Relaxed surfaces of Th5Mn2Ni2N9 (Immm)

Miller indices refer to the conventional cell with roughly a = 3.8 Å, b = 3.5 Å, c = 36.2 Å. A slab's termination, or an adsorbate's site, needn't be the most stable one. Unless it was free, the lattice is the bulk crystal's, which may come from another functional.

A (001) slab (4 Mn, 18 N, 4 Ni and 10 Th atoms), relaxed in RPBE:
36
Lattice="3.4767 0 0 0 7.8298 0 0 0 31.525" pbc="T T F"
N 0 0.001 7.842
N 0 3.915 7.842
Th 1.738 1.957 8.131
Th 1.738 5.872 8.131
N 0 1.958 9.837
N 0 5.873 9.837
Ni 0 0 9.867
Ni 0 3.915 9.866
N 0 0 11.847
Th 1.738 1.958 11.839
N 0 3.915 11.847
Th 1.738 5.873 11.839
Mn 0 0 13.805
N 0 1.958 13.805
Mn 0 3.915 13.805
N 0 5.872 13.805
N 0 0 15.763
Th 1.738 1.957 15.762
N 0 3.915 15.762
Th 1.738 5.872 15.762
Mn 0 0 17.72
N 0 1.957 17.72
Mn 0 3.915 17.72
N 0 5.872 17.72
N 0 0 19.678
Th 1.738 1.957 19.686
N 0 3.915 19.678
Th 1.738 5.872 19.686
Ni 0 0 21.659
N 0 1.957 21.688
Ni 0 3.914 21.658
N 0 5.872 21.688
Th 1.738 1.958 23.394
Th 1.738 5.872 23.394
N 0 0 23.683
N 0 3.914 23.683

A (001) slab with H added as an adsorbate (1 H, 8 Mn, 36 N, 8 Ni and 20 Th atoms, net moment 0.5 μB), relaxed in RPBE with the first 56 atoms held:
73
Lattice="6.9534 0 0 0 7.8298 0 0 0 31.525" pbc="T T F"
N 0 0.001 6.592
N 3.477 0.001 6.592
N 0 3.915 6.592
N 3.477 3.915 6.592
Th 1.738 1.957 6.881
Th 5.215 1.957 6.881
Th 1.738 5.872 6.881
Th 5.215 5.872 6.881
Ni 0 0 8.617
Ni 3.477 0 8.617
N 0 1.958 8.587
N 3.477 1.958 8.587
Ni 0 3.915 8.616
Ni 3.477 3.915 8.616
N 0 5.873 8.587
N 3.477 5.873 8.587
N 0 0 10.597
N 3.477 0 10.597
Th 1.738 1.958 10.589
Th 5.215 1.958 10.589
N 0 3.915 10.597
N 3.477 3.915 10.597
Th 1.738 5.873 10.589
Th 5.215 5.873 10.589
Mn 0 0 12.555
Mn 3.477 0 12.555
N 0 1.958 12.555
N 3.477 1.958 12.555
Mn 0 3.915 12.555
Mn 3.477 3.915 12.555
N 0 5.872 12.555
N 3.477 5.872 12.555
N 0 0 14.513
N 3.477 0 14.513
Th 1.738 1.957 14.512
Th 5.215 1.957 14.512
N 0 3.915 14.512
N 3.477 3.915 14.512
Th 1.738 5.872 14.512
Th 5.215 5.872 14.512
Mn 0 0 16.47
Mn 3.477 0 16.47
N 0 1.957 16.47
N 3.477 1.957 16.47
Mn 0 3.915 16.47
Mn 3.477 3.915 16.47
N 0 5.872 16.47
N 3.477 5.872 16.47
N 0 0 18.428
N 3.477 0 18.428
Th 1.738 1.957 18.436
Th 5.215 1.957 18.436
N 0 3.915 18.428
N 3.477 3.915 18.428
Th 1.738 5.872 18.436
Th 5.215 5.872 18.436
Ni 0.005 3.914 20.322
Ni 3.474 0.001 20.405
Ni 3.475 3.914 20.416
N 3.473 5.873 20.449
Ni 0.005 7.829 20.443
N 0.004 1.98 20.535
N 3.478 1.956 20.456
N 6.952 5.848 20.538
Th 1.762 1.927 22.173
Th 5.195 1.932 22.17
Th 1.757 5.896 22.172
Th 5.193 5.895 22.17
N 3.482 3.911 22.444
N 3.474 0.007 22.458
N 0.006 7.825 22.464
N 0.002 3.935 22.868
H 0.002 3.919 23.912

A (001) slab (8 Mn, 36 N, 8 Ni and 20 Th atoms), relaxed in RPBE with the first 56 atoms held:
72
Lattice="6.9534 0 0 0 7.8298 0 0 0 31.525" pbc="T T F"
N 0 0.001 6.592
N 3.477 0.001 6.592
N 0 3.915 6.592
N 3.477 3.915 6.592
Th 1.738 1.957 6.881
Th 5.215 1.957 6.881
Th 1.738 5.872 6.881
Th 5.215 5.872 6.881
Ni 0 0 8.617
Ni 3.477 0 8.617
N 0 1.958 8.587
N 3.477 1.958 8.587
Ni 0 3.915 8.616
Ni 3.477 3.915 8.616
N 0 5.873 8.587
N 3.477 5.873 8.587
N 0 0 10.597
N 3.477 0 10.597
Th 1.738 1.958 10.589
Th 5.215 1.958 10.589
N 0 3.915 10.597
N 3.477 3.915 10.597
Th 1.738 5.873 10.589
Th 5.215 5.873 10.589
Mn 0 0 12.555
Mn 3.477 0 12.555
N 0 1.958 12.555
N 3.477 1.958 12.555
Mn 0 3.915 12.555
Mn 3.477 3.915 12.555
N 0 5.872 12.555
N 3.477 5.872 12.555
N 0 0 14.513
N 3.477 0 14.513
Th 1.738 1.957 14.512
Th 5.215 1.957 14.512
N 0 3.915 14.512
N 3.477 3.915 14.512
Th 1.738 5.872 14.512
Th 5.215 5.872 14.512
Mn 0 0 16.47
Mn 3.477 0 16.47
N 0 1.957 16.47
N 3.477 1.957 16.47
Mn 0 3.915 16.47
Mn 3.477 3.915 16.47
N 0 5.872 16.47
N 3.477 5.872 16.47
N 0 0 18.428
N 3.477 0 18.428
Th 1.738 1.957 18.436
Th 5.215 1.957 18.436
N 0 3.915 18.428
N 3.477 3.915 18.428
Th 1.738 5.872 18.436
Th 5.215 5.872 18.436
Ni 0 -0.001 20.409
Ni 3.477 0 20.408
N 0.001 1.957 20.44
N 3.477 1.958 20.438
Ni 0 3.915 20.408
Ni 3.477 3.915 20.408
N 0 5.872 20.44
N 3.475 5.872 20.438
Th 1.739 1.955 22.146
Th 5.216 1.958 22.146
Th 1.736 5.872 22.146
Th 5.214 5.87 22.146
N 3.476 0.003 22.433
N 3.479 3.914 22.433
N 6.952 3.918 22.434
N 0.001 7.828 22.433
